Relaxed structures: P4/nmm LaOCl(001) on P-3m1 Ge2As2Te5(0001)

5 cells of LaOCl(001) on 6 of Ge2As2Te5(0001), with [100] along [11-20]; the film is strained by +4.2% and +0.3% in the plane and −2.3% along its normal. The learned potential PET-MAD placed the film on the substrate, for up to three pairs of terminations. DFT then relaxed up to 6 Å on each side of the interface, with the rest of the substrate held and the rest of the film rigid, and the same atoms of each slab alone.

The strained slab of P4/nmm LaOCl(001) alone (30 Cl, 30 La and 30 O atoms), relaxed in r2SCAN+rVV10:
90
Lattice="4.111 0 0 0 21.3615 0 0 0 32" pbc="T T F"
Cl 3.104 2.161 6.725
Cl 3.106 6.432 6.724
Cl 3.104 10.704 6.725
Cl 3.104 14.977 6.725
Cl 3.104 19.247 6.725
La 1.049 0.021 8.096
La 1.048 4.294 8.095
La 1.049 8.566 8.095
La 1.049 12.838 8.095
La 1.048 17.11 8.095
O 3.105 0.022 9.265
O 1.049 2.159 9.265
O 3.105 4.295 9.266
O 1.049 6.431 9.265
O 3.105 8.566 9.265
O 1.049 10.703 9.265
O 3.105 12.839 9.265
O 1.049 14.975 9.265
O 3.105 17.111 9.266
O 1.049 19.248 9.265
La 3.105 2.159 10.435
La 3.105 6.431 10.435
La 3.105 10.703 10.434
La 3.104 14.975 10.435
La 3.104 19.247 10.435
Cl 1.048 0.022 11.75
Cl 1.048 4.294 11.75
Cl 1.048 8.566 11.75
Cl 1.048 12.838 11.75
Cl 1.048 17.111 11.75
Cl 3.104 2.158 13.524
Cl 3.104 6.43 13.524
Cl 3.104 10.702 13.524
Cl 3.104 14.975 13.524
Cl 3.104 19.247 13.524
La 1.048 0.022 14.832
La 1.048 4.294 14.832
La 1.048 8.567 14.832
La 1.048 12.839 14.832
La 1.048 17.111 14.832
O 3.103 0.022 16.006
O 1.048 2.158 15.997
O 3.103 4.294 16.006
O 1.048 6.43 15.997
O 3.103 8.566 16.006
O 1.048 10.703 15.997
O 3.103 12.839 16.006
O 1.048 14.975 15.997
O 3.103 17.111 16.006
O 1.048 19.247 15.997
La 3.104 2.158 17.17
La 3.104 6.43 17.17
La 3.104 10.703 17.17
La 3.104 14.975 17.17
La 3.104 19.247 17.17
Cl 1.048 0.022 18.479
Cl 1.048 4.294 18.479
Cl 1.048 8.566 18.479
Cl 1.048 12.838 18.479
Cl 1.048 17.111 18.479
Cl 3.104 2.158 20.253
Cl 3.104 6.43 20.253
Cl 3.104 10.702 20.253
Cl 3.104 14.975 20.253
Cl 3.104 19.247 20.253
La 1.05 0.023 21.587
La 1.05 4.295 21.587
La 1.05 8.567 21.587
La 1.05 12.839 21.587
La 1.05 17.112 21.587
O 3.108 0.022 22.749
O 1.051 2.157 22.747
O 3.108 4.294 22.749
O 1.051 6.429 22.747
O 3.108 8.566 22.749
O 1.051 10.702 22.747
O 3.108 12.839 22.749
O 1.051 14.974 22.747
O 3.108 17.111 22.749
O 1.051 19.246 22.747
La 3.106 2.156 23.916
La 3.106 6.428 23.916
La 3.106 10.7 23.916
La 3.106 14.973 23.916
La 3.106 19.245 23.916
Cl 1.044 0.023 25.3
Cl 1.044 4.295 25.3
Cl 1.044 8.567 25.3
Cl 1.044 12.839 25.3
Cl 1.044 17.112 25.3
